Relaxed point defects in Cu2InAlTe4 (I-4)

Each is one defect in a periodic cell, named by the atoms that it adds and removes. Nearby atoms may have rearranged, and its site needn't be the most stable one. Unless it was free, the lattice is the bulk crystal's, which may come from another functional.

Mn in place of one In atom (Al6Cu12In5MnTe24, atomic moments summing to 3.7 μB), relaxed in r2SCAN+rVV10:
48
Lattice="3.0532 -9.1595 -6.0909 3.0532 9.1595 -6.0909 9.1595 -3.0532 6.0909" pbc="T T T"
Cu 6.132 -3.045 -9.122
Al 9.141 -0.027 -9.105
Cu 6.086 3.038 -9.119
Te 4.509 -4.453 -7.683
Te 7.664 -1.61 -7.634
Te 4.554 1.61 -7.633
In 6.112 -6.116 -6.085
Cu 3.065 -3.041 -6.087
Cu 9.144 -3.048 -6.104
Mn 6.106 -0.003 -6.093
In 12.221 0.001 -6.074
Cu 9.149 3.027 -6.082
Cu 3.068 3.051 -6.105
Cu 3.059 9.15 -6.087
Te 4.51 -1.569 -4.565
Te 7.705 1.565 -4.559
Te 4.451 -7.713 -4.498
Te 7.76 -4.5 -4.501
Te 13.871 -4.505 -4.498
Te 10.555 -1.607 -4.503
Te 4.453 4.501 -4.498
Cu 9.157 -6.113 -3.05
Al 6.078 -3.032 -3.062
Cu 3.074 -0.025 -3.077
Cu 9.137 0.014 -3.07
Al 6.131 3.028 -3.064
Al 12.232 -3.028 -3.017
Cu 9.159 6.094 -3.045
Te 10.766 -10.822 -1.59
Te 7.565 -7.508 -1.588
Te 4.663 -4.712 -1.595
Te 10.76 -4.712 -1.599
Te 1.465 -1.392 -1.595
Te 7.559 -1.401 -1.59
Te 4.653 1.393 -1.601
Te 10.761 1.383 -1.604
Te 7.55 4.712 -1.592
In 3.063 -3.061 0.003
In 9.149 -3.067 0.005
Cu 6.095 -0.008 -0.007
In 9.165 3.055 -0.001
Te 10.837 -7.548 1.588
Te 7.499 -4.679 1.591
Te 10.819 -1.455 1.577
Te 4.71 -1.449 1.597
Te 7.504 1.442 1.579
Al 9.165 -0.005 3.046
Al 9.171 -6.112 3.053

Mn in place of one In atom (Al6Cu12In5MnTe24, charge -2, atomic moments summing to 3.8 μB), relaxed in r2SCAN+rVV10:
48
Lattice="3.0532 -9.1595 -6.0909 3.0532 9.1595 -6.0909 9.1595 -3.0532 6.0909" pbc="T T T"
Cu 6.105 -0.005 -12.175
Cu 6.127 -3.043 -9.116
Al 9.137 -0.016 -9.117
Cu 6.088 3.039 -9.126
Te 4.489 -4.445 -7.678
Te 7.677 -1.599 -7.637
Te 4.543 1.601 -7.642
In 6.122 -6.104 -6.077
Cu 3.08 -3.038 -6.05
Cu 9.15 -3.042 -6.123
Mn 6.105 -0.002 -6.101
Cu 3.074 3.041 -6.12
Cu 9.141 3.021 -6.067
Te 4.441 -7.726 -4.502
Te 7.791 -4.471 -4.496
Te 13.866 -4.502 -4.499
Te 4.527 -1.564 -4.542
Te 10.536 -1.635 -4.479
Te 7.7 1.555 -4.546
Te 4.43 4.472 -4.473
Al 6.096 -3.04 -3.066
Cu 3.075 -0.019 -3.07
Cu 9.14 0.011 -3.051
Al 6.115 3.009 -3.073
Cu 9.175 -6.089 -3.046
Al 12.224 -3.03 -3.02
Cu 9.157 6.091 -3.042
Te 10.809 -10.84 -1.62
Te 7.523 -7.465 -1.621
Te 4.709 -4.741 -1.625
Te 10.788 -4.719 -1.575
Te 1.424 -1.365 -1.616
Te 7.543 -1.396 -1.576
Te 4.668 1.376 -1.586
Te 10.768 1.394 -1.6
Te 7.541 4.691 -1.602
In 9.146 -9.164 -0.025
In 3.051 -3.08 -0.032
In 9.153 -3.067 0.009
Cu 6.098 -0.008 0.024
In 9.166 3.058 -0.009
Te 10.827 -7.54 1.603
Te 7.485 -4.69 1.589
Te 4.703 -1.442 1.612
Te 10.831 -1.437 1.576
Te 7.511 1.447 1.587
Al 9.167 -6.101 3.04
Al 9.179 -0.005 3.038

Mn in place of one In atom (Al6Cu12In5MnTe24, charge -1, atomic moments summing to 4.5 μB), relaxed in r2SCAN+rVV10:
48
Lattice="3.0532 -9.1595 -6.0909 3.0532 9.1595 -6.0909 9.1595 -3.0532 6.0909" pbc="T T T"
Cu 6.109 -0.007 -12.172
Cu 6.133 -3.044 -9.12
Al 9.139 -0.036 -9.112
Cu 6.09 3.041 -9.115
Te 4.504 -4.456 -7.679
Te 7.674 -1.607 -7.634
Te 4.543 1.604 -7.635
In 6.116 -6.114 -6.092
Cu 3.069 -3.033 -6.082
Cu 9.145 -3.044 -6.105
Mn 6.106 -0.005 -6.1
In 12.214 0.004 -6.079
Cu 3.073 3.041 -6.102
Cu 9.149 3.025 -6.075
In 6.113 6.09 -6.095
Te 4.51 -1.566 -4.55
Te 7.703 1.558 -4.553
Te 4.458 -7.711 -4.497
Te 7.758 -4.501 -4.5
Te 13.863 -4.507 -4.494
Te 10.556 -1.607 -4.504
Te 4.453 4.501 -4.498
Al 6.077 -3.033 -3.072
Cu 3.07 -0.027 -3.063
Cu 9.144 0.016 -3.063
Al 6.132 3.024 -3.081
Cu 9.16 -6.107 -3.044
Al 12.233 -3.018 -3.024
Cu 9.158 6.096 -3.041
Te 10.765 -10.814 -1.587
Te 7.558 -7.513 -1.593
Te 4.67 -4.711 -1.595
Te 10.766 -4.704 -1.595
Te 1.454 -1.402 -1.589
Te 7.556 -1.405 -1.591
Te 4.659 1.396 -1.597
Te 10.767 1.387 -1.596
Te 7.54 4.702 -1.597
In 9.151 -3.064 -0.001
Cu 6.103 -0.005 0
In 9.168 3.062 -0.02
Te 10.831 -7.55 1.588
Te 7.502 -4.675 1.59
Te 4.704 -1.454 1.59
Te 10.814 -1.457 1.584
Te 7.514 1.452 1.581
Al 9.167 -6.116 3.045
Al 9.166 -0.004 3.041

Mn in place of one In atom (Al6Cu12In5MnTe24, charge +1, atomic moments summing to 2.9 μB), relaxed in r2SCAN+rVV10:
48
Lattice="3.0532 -9.1595 -6.0909 3.0532 9.1595 -6.0909 9.1595 -3.0532 6.0909" pbc="T T T"
Cu 6.119 -3.035 -9.117
Al 9.139 -0.018 -9.1
Cu 6.088 3.041 -9.117
Te 4.501 -4.449 -7.683
Te 7.653 -1.607 -7.622
Te 4.543 1.62 -7.628
In 6.103 -6.115 -6.085
Cu 3.059 -3.038 -6.082
Cu 9.145 -3.05 -6.114
Mn 6.097 0.009 -6.107
In 12.218 -0.004 -6.081
Cu 9.147 3.041 -6.095
Te 4.497 -1.553 -4.583
Te 7.686 1.579 -4.584
Te 4.438 -7.717 -4.495
Te 7.761 -4.499 -4.509
Te 13.873 -4.503 -4.509
Te 10.547 -1.607 -4.505
Te 4.428 4.522 -4.513
Cu 9.151 -6.105 -3.054
Al 6.088 -3.019 -3.076
Cu 3.061 -0.011 -3.094
Cu 9.121 0.022 -3.099
Al 6.107 3.049 -3.077
Cu 9.149 6.102 -3.056
Al 12.229 -3.033 -3.023
Te 10.76 -10.821 -1.598
Te 7.563 -7.499 -1.586
Te 4.654 -4.696 -1.604
Te 10.754 -4.713 -1.597
Te 1.462 -1.382 -1.614
Te 7.548 -1.378 -1.6
Te 4.642 1.396 -1.611
Te 10.739 1.399 -1.627
Te 7.543 4.719 -1.606
In 3.052 -3.043 -0.002
In 9.143 -3.049 -0.01
Cu 0.003 -0.004 -0.008
Cu 6.087 0.006 -0.012
Cu 12.206 0.018 -0.035
In 9.152 3.064 -0.007
Te 10.836 -7.555 1.588
Te 7.489 -4.66 1.576
Te 4.704 -1.441 1.591
Te 10.814 -1.437 1.562
Te 7.493 1.453 1.576
Al 9.161 -6.099 3.036
Al 9.153 0.005 3.041
